Relaxed structures: Fd-3m HfW2(100) on P6/mmm YSi2(10-11)

4 cells of HfW2(100) on 5 of YSi2(10-11), with [01-1] along [10-1-2]; the film is strained by −0.6% and −4.9% in the plane and +2.6% along its normal. The learned potential PET-MAD placed the film on the substrate, for up to three pairs of terminations. DFT then relaxed up to 6 Å on each side of the interface, with the rest of the substrate held and the rest of the film rigid, and the same atoms of each slab alone.

The interface (28 Hf, 50 Si, 56 W and 25 Y atoms), relaxed in r2SCAN+rVV10:
159
Lattice="0 10.622 0 -10.1667 5.311 0 0 0 40.32" pbc="T T F"
Si -6.1 3.542 7.27
Si -2.033 3.542 7.27
Si -8.133 8.853 7.27
Si -4.066 8.853 7.27
Si 0 8.853 7.27
Y -0.006 1.392 7.981
Y -6.106 6.703 7.981
Y -2.04 6.703 7.981
Y -8.14 12.014 7.981
Y -4.073 12.014 7.981
Si -8.132 4.451 8.089
Si -4.065 4.451 8.089
Si -10.165 9.762 8.089
Si -6.098 9.762 8.089
Si -2.032 9.762 8.089
Si -8.133 5.806 10.044
Si -4.066 5.806 10.044
Si 0.001 5.806 10.044
Si -6.099 11.117 10.044
Si -2.033 11.117 10.044
Y -6.097 3.59 10.456
Y -2.031 3.59 10.456
Y -8.131 8.901 10.456
Y -4.064 8.901 10.456
Y -10.164 14.212 10.456
Si -10.164 6.628 10.893
Si -6.097 6.628 10.893
Si -2.03 6.628 10.893
Si -8.13 11.939 10.893
Si -4.064 11.939 10.893
Si -4.067 2.906 12.63
Si 0 2.906 12.63
Si -6.1 8.217 12.63
Si -2.033 8.217 12.63
Si -8.133 13.528 12.63
Y -8.133 5.951 13.069
Y -4.067 5.951 13.069
Y 0 5.951 13.069
Y -6.1 11.262 13.069
Y -2.033 11.262 13.069
Si -6.1 3.685 13.508
Si -2.033 3.685 13.508
Si -8.133 8.996 13.508
Si -4.067 8.996 13.508
Si 0 8.996 13.508
Si -2.031 5.266 15.175
Si -6.109 5.156 15.304
Si -8.089 10.523 15.313
Si -4.029 10.499 15.371
Si -0.076 10.458 15.389
Y -4.012 2.935 15.617
Y -2.071 8.259 15.631
Y -8.124 13.554 15.646
Y -10.16 8.222 15.66
Y -6.141 8.226 15.657
Si -4.094 6.085 16.116
Si -10.144 11.403 16.107
Si -8.164 5.994 16.201
Si -6.079 11.384 16.279
Si -2.045 11.448 16.421
Y -2.035 5.296 17.948
Y -5.856 5.017 18.206
Si -8.226 7.385 18.302
Y -8.481 10.393 18.296
Y -10.001 15.638 18.43
Si -0.773 2.636 18.513
Y -4.2 10.507 18.466
Si -3.274 2.775 18.566
Si -5.989 8.136 18.595
Si -2.265 8.101 18.619
Si -7.904 13.334 18.62
Si -4.663 2.559 20.426
Si -4.32 7.949 20.376
Si -9.603 13.244 20.378
W -1.945 1.324 20.519
Si -9.466 8.083 20.462
W -1.878 4.035 20.626
W -7.08 6.591 20.574
W -7.11 4.035 20.708
W -1.913 6.598 20.695
W -6.938 9.361 20.67
W -1.924 9.429 20.696
W -7.011 11.909 20.658
Hf -4.481 5.315 21.694
Hf -9.575 5.329 21.79
Hf -9.527 10.636 21.751
Hf -4.466 10.619 21.789
W -3.188 2.674 22.642
W -0.681 2.65 22.671
W -8.252 7.959 22.701
W -5.75 7.957 22.658
W -3.17 7.966 22.701
W -0.677 7.982 22.701
W -8.274 13.283 22.698
W -5.77 13.285 22.714
Hf -7.015 5.31 23.639
Hf -1.927 5.308 23.626
Hf -7.005 10.617 23.64
Hf -1.933 10.633 23.634
W -4.46 3.994 24.607
W -9.562 6.641 24.613
W -4.48 6.633 24.608
W -9.552 9.299 24.612
W -4.469 9.295 24.62
W -9.554 11.945 24.622
W -4.46 11.952 24.608
W -9.557 14.609 24.63
Hf -1.928 2.661 25.57
Hf -7.01 7.965 25.571
Hf -1.931 7.966 25.571
Hf -7.01 13.276 25.58
W -8.283 5.313 26.557
W -5.741 5.311 26.557
W -3.199 5.313 26.557
W -0.658 5.311 26.557
W -8.283 10.624 26.557
W -5.741 10.622 26.557
W -3.199 10.624 26.557
W -0.658 10.622 26.557
Hf -4.47 2.657 27.527
Hf -9.553 7.968 27.527
Hf -4.47 7.968 27.527
Hf -9.553 13.279 27.527
W -1.926 1.328 28.497
W -7.011 3.984 28.499
W -1.927 3.984 28.499
W -7.01 6.639 28.497
W -1.926 6.639 28.497
W -7.011 9.295 28.499
W -1.927 9.295 28.499
W -7.01 11.95 28.497
Hf -9.551 5.312 29.459
Hf -4.468 5.312 29.459
Hf -9.551 10.623 29.459
Hf -4.468 10.623 29.459
W -3.2 2.657 30.435
W -0.652 2.658 30.434
W -8.283 7.968 30.435
W -5.735 7.969 30.434
W -3.2 7.968 30.435
W -0.652 7.969 30.434
W -8.283 13.279 30.435
W -5.735 13.28 30.434
Hf -7.006 5.312 31.37
Hf -1.923 5.312 31.37
Hf -7.006 10.623 31.37
Hf -1.923 10.623 31.37
W -4.458 4.014 32.373
W -9.544 6.617 32.37
W -4.461 6.617 32.37
W -9.541 9.325 32.373
W -4.458 9.325 32.373
W -9.544 11.928 32.37
W -4.461 11.928 32.37
W -9.541 14.636 32.373
Hf -1.915 2.659 33.095
Hf -6.998 7.97 33.095
Hf -1.915 7.97 33.095
Hf -6.998 13.281 33.095

The strained slab of Fd-3m HfW2(100) alone (28 Hf and 56 W atoms), relaxed in r2SCAN+rVV10:
84
Lattice="0 10.622 0 -10.1667 5.311 0 0 0 25.6" pbc="T T F"
W -1.925 1.236 6.672
W -7.012 4.078 6.671
W -1.929 4.078 6.671
W -7.009 6.547 6.672
W -1.925 6.547 6.672
W -7.012 9.389 6.671
W -1.929 9.389 6.671
W -7.009 11.858 6.672
Hf -9.552 5.312 7.573
Hf -4.469 5.313 7.573
Hf -9.552 10.623 7.573
Hf -4.469 10.624 7.573
W -3.198 2.654 8.465
W -0.656 2.66 8.465
W -8.282 7.965 8.465
W -5.739 7.972 8.465
W -3.198 7.965 8.465
W -0.656 7.971 8.465
W -8.282 13.276 8.465
W -5.739 13.283 8.465
Hf -7.011 5.313 9.473
Hf -1.927 5.313 9.473
Hf -7.011 10.624 9.473
Hf -1.927 10.624 9.473
W -4.467 3.984 10.431
W -9.554 6.642 10.431
W -4.471 6.642 10.431
W -9.55 9.294 10.431
W -4.467 9.294 10.431
W -9.554 11.953 10.431
W -4.471 11.953 10.431
W -9.55 14.605 10.431
Hf -1.927 2.657 11.392
Hf -7.011 7.968 11.392
Hf -1.927 7.968 11.392
Hf -7.011 13.279 11.392
W -8.281 5.313 12.376
W -5.74 5.312 12.375
W -3.198 5.313 12.376
W -0.657 5.312 12.375
W -8.281 10.624 12.376
W -5.74 10.623 12.375
W -3.198 10.624 12.376
W -0.657 10.623 12.375
Hf -4.469 2.658 13.345
Hf -9.552 7.969 13.345
Hf -4.469 7.969 13.345
Hf -9.552 13.28 13.345
W -1.925 1.329 14.316
W -7.01 3.985 14.318
W -1.926 3.985 14.318
W -7.008 6.64 14.316
W -1.925 6.64 14.316
W -7.01 9.296 14.318
W -1.926 9.296 14.318
W -7.008 11.951 14.316
Hf -9.55 5.313 15.277
Hf -4.467 5.313 15.277
Hf -9.55 10.624 15.277
Hf -4.467 10.624 15.277
W -3.199 2.658 16.254
W -0.651 2.659 16.252
W -8.282 7.969 16.254
W -5.734 7.97 16.252
W -3.199 7.969 16.254
W -0.651 7.97 16.252
W -8.282 13.28 16.254
W -5.734 13.281 16.252
Hf -7.005 5.312 17.189
Hf -1.922 5.312 17.189
Hf -7.005 10.623 17.189
Hf -1.922 10.623 17.189
W -4.457 4.015 18.191
W -9.543 6.618 18.188
W -4.46 6.618 18.188
W -9.54 9.326 18.191
W -4.457 9.326 18.191
W -9.543 11.929 18.188
W -4.46 11.929 18.188
W -9.54 14.637 18.191
Hf -1.914 2.659 18.913
Hf -6.997 7.97 18.913
Hf -1.914 7.97 18.913
Hf -6.997 13.281 18.913

The interface (28 Hf, 50 Si, 56 W and 25 Y atoms), relaxed in r2SCAN+rVV10:
159
Lattice="0 10.622 0 -10.1667 5.311 0 0 0 38.4" pbc="T T F"
Si -6.1 3.542 6.523
Si -2.033 3.542 6.523
Si -8.133 8.853 6.523
Si -4.066 8.853 6.523
Si 0 8.853 6.523
Y -0.006 1.392 7.234
Y -6.106 6.703 7.234
Y -2.04 6.703 7.234
Y -8.14 12.014 7.234
Y -4.073 12.014 7.234
Si -8.132 4.451 7.342
Si -4.065 4.451 7.342
Si -10.165 9.762 7.342
Si -6.098 9.762 7.342
Si -2.032 9.762 7.342
Si -8.133 5.806 9.297
Si -4.066 5.806 9.297
Si 0.001 5.806 9.297
Si -6.099 11.117 9.297
Si -2.033 11.117 9.297
Y -6.097 3.59 9.709
Y -2.031 3.59 9.709
Y -8.131 8.901 9.709
Y -4.064 8.901 9.709
Y -10.164 14.212 9.709
Si -10.164 6.628 10.146
Si -6.097 6.628 10.146
Si -2.03 6.628 10.146
Si -8.13 11.939 10.146
Si -4.064 11.939 10.146
Si -4.067 2.906 11.882
Si 0 2.906 11.882
Si -6.1 8.217 11.882
Si -2.033 8.217 11.882
Si -8.133 13.528 11.882
Y -8.133 5.951 12.322
Y -4.067 5.951 12.322
Y 0 5.951 12.322
Y -6.1 11.262 12.322
Y -2.033 11.262 12.322
Si -6.1 3.685 12.761
Si -2.033 3.685 12.761
Si -8.133 8.996 12.761
Si -4.067 8.996 12.761
Si 0 8.996 12.761
Si -0.008 10.576 14.428
Si -6.021 5.234 14.499
Si -4.175 10.553 14.481
Si -1.699 5.279 14.658
Si -8.457 10.569 14.656
Y -2.038 8.274 14.797
Y -8.102 13.563 14.841
Y -4.122 2.888 14.92
Y -6.074 8.199 14.901
Y -0.021 2.864 14.978
Si -3.889 5.84 15.372
Si -8.096 5.923 15.37
Si -6.276 11.158 15.427
Si -2.097 11.228 15.355
Si -10.163 11.923 16.081
Si -2.172 2.247 17.046
Si -3.663 7.456 17.038
Si -8.027 7.545 17.054
Si -6.394 12.688 17.223
Y -0.021 10.484 17.285
Y -6.034 5.208 17.456
Y -4.114 10.489 17.453
Y -1.928 5.069 17.756
Y -8.269 10.39 17.773
Si -4.415 2.849 18.11
Si -0.011 2.74 18.201
Si -0.03 7.518 18.265
Si -5.421 7.981 18.385
Si -8.228 5.104 19.243
Si -1.952 10.379 19.248
Hf -2.629 7.83 19.633
Hf -7.654 13.167 19.655
Hf -2.434 2.374 19.773
Hf -7.689 7.721 19.757
W -5.116 11.806 20.313
W -5.045 3.893 20.382
W -0.006 3.877 20.429
W -0.019 9.136 20.449
W -10.164 6.399 20.478
W -5.11 6.399 20.485
W -0.03 6.382 20.457
W -5.137 9.298 20.473
Hf -2.556 5.138 21.486
Hf -7.649 10.481 21.485
Hf -7.601 5.132 21.719
Hf -2.601 10.454 21.714
W -3.836 2.519 22.405
W -6.364 7.838 22.422
W -3.849 7.796 22.407
W -1.292 7.791 22.426
W -8.916 13.107 22.433
W -6.353 13.098 22.387
W -1.271 2.487 22.458
W -8.92 7.806 22.451
Hf -5.083 5.147 23.426
Hf -0.02 5.152 23.408
Hf -0.018 10.45 23.444
Hf -5.122 10.483 23.425
W -2.562 3.828 24.384
W -7.634 6.489 24.411
W -2.56 6.477 24.386
W -7.641 9.14 24.387
W -2.568 9.119 24.402
W -7.643 11.789 24.382
W -2.573 11.798 24.405
W -7.632 14.429 24.401
Hf -0.018 2.496 25.361
Hf -5.101 7.807 25.361
Hf -0.018 7.807 25.361
Hf -5.101 13.118 25.361
W -8.914 5.151 26.331
W -6.372 5.152 26.332
W -3.831 5.151 26.331
W -1.289 5.152 26.332
W -8.914 10.462 26.331
W -6.372 10.463 26.332
W -3.831 10.462 26.331
W -1.289 10.463 26.332
Hf -2.559 2.497 27.318
Hf -7.643 7.808 27.318
Hf -2.559 7.808 27.318
Hf -7.643 13.119 27.318
W -0.015 1.168 28.274
W -5.099 3.823 28.274
W -0.015 3.823 28.274
W -5.098 6.479 28.274
W -0.015 6.479 28.274
W -5.099 9.134 28.274
W -0.015 9.134 28.274
W -5.098 11.79 28.274
Hf -7.639 5.152 29.25
Hf -2.556 5.152 29.25
Hf -7.639 10.463 29.25
Hf -2.556 10.463 29.25
W -3.83 2.499 30.227
W -1.28 2.496 30.228
W -8.913 7.81 30.227
W -6.364 7.807 30.228
W -3.83 7.81 30.227
W -1.28 7.807 30.228
W -8.913 13.121 30.227
W -6.364 13.118 30.228
Hf -5.096 5.153 31.114
Hf -0.012 5.153 31.114
Hf -5.096 10.464 31.114
Hf -0.012 10.464 31.114
W -2.555 3.931 32.02
W -7.638 6.371 32.018
W -2.554 6.371 32.018
W -7.639 9.242 32.02
W -2.555 9.242 32.02
W -7.638 11.682 32.018
W -2.554 11.682 32.018
W -7.639 14.553 32.02

The strained slab of Fd-3m HfW2(100) alone (28 Hf and 56 W atoms), relaxed in r2SCAN+rVV10:
84
Lattice="0 10.622 0 -10.1667 5.311 0 0 0 25.6" pbc="T T F"
Hf -2.538 2.635 6.662
Hf -7.621 7.946 6.662
Hf -2.538 7.946 6.662
Hf -7.621 13.257 6.662
W -5.08 4.005 7.387
W -10.164 6.572 7.387
W -5.08 6.572 7.387
W -10.163 9.316 7.387
W -5.08 9.316 7.387
W -10.164 11.883 7.387
W -5.08 11.883 7.387
W -10.163 14.627 7.387
Hf -7.622 5.29 8.415
Hf -2.539 5.29 8.415
Hf -7.622 10.601 8.415
Hf -2.539 10.601 8.415
W -3.82 2.635 9.336
W -1.257 2.634 9.336
W -8.904 7.946 9.336
W -6.341 7.945 9.336
W -3.82 7.946 9.336
W -1.257 7.945 9.336
W -8.904 13.257 9.336
W -6.341 13.256 9.336
Hf -5.081 5.29 10.308
Hf -10.164 10.601 10.308
Hf -5.081 10.601 10.308
Hf -10.164 15.912 10.308
W -2.538 3.957 11.288
W -7.625 6.623 11.288
W -2.541 6.623 11.288
W -7.621 9.268 11.288
W -2.538 9.268 11.288
W -7.625 11.934 11.288
W -2.541 11.934 11.288
W -7.621 14.579 11.288
Hf -10.165 7.945 12.254
Hf -5.082 7.945 12.254
Hf -10.165 13.256 12.254
Hf -5.082 13.256 12.254
W -8.894 5.288 13.223
W -6.353 5.29 13.224
W -3.811 5.288 13.223
W -1.269 5.29 13.224
W -8.894 10.6 13.223
W -6.353 10.601 13.224
W -3.811 10.6 13.223
W -1.269 10.601 13.224
Hf -2.54 2.635 14.21
Hf -7.623 7.946 14.21
Hf -2.54 7.946 14.21
Hf -7.623 13.257 14.21
W -5.079 3.961 15.166
W -10.162 6.617 15.167
W -5.079 6.617 15.167
W -10.163 9.272 15.166
W -5.079 9.272 15.166
W -10.162 11.928 15.167
W -5.079 11.928 15.167
W -10.163 14.583 15.166
Hf -7.619 5.29 16.142
Hf -2.536 5.29 16.142
Hf -7.619 10.601 16.142
Hf -2.536 10.601 16.142
W -3.81 2.637 17.119
W -1.261 2.634 17.121
W -8.893 7.948 17.119
W -6.344 7.945 17.121
W -3.81 7.948 17.119
W -1.261 7.945 17.121
W -8.893 13.259 17.119
W -6.344 13.256 17.121
Hf -5.076 5.291 18.006
Hf -10.159 10.602 18.006
Hf -5.076 10.602 18.006
Hf -10.159 15.913 18.006
W -7.619 4.069 18.913
W -2.536 4.069 18.913
W -7.618 6.509 18.91
W -2.535 6.509 18.91
W -7.619 9.38 18.913
W -2.536 9.38 18.913
W -7.618 11.82 18.91
W -2.535 11.82 18.91
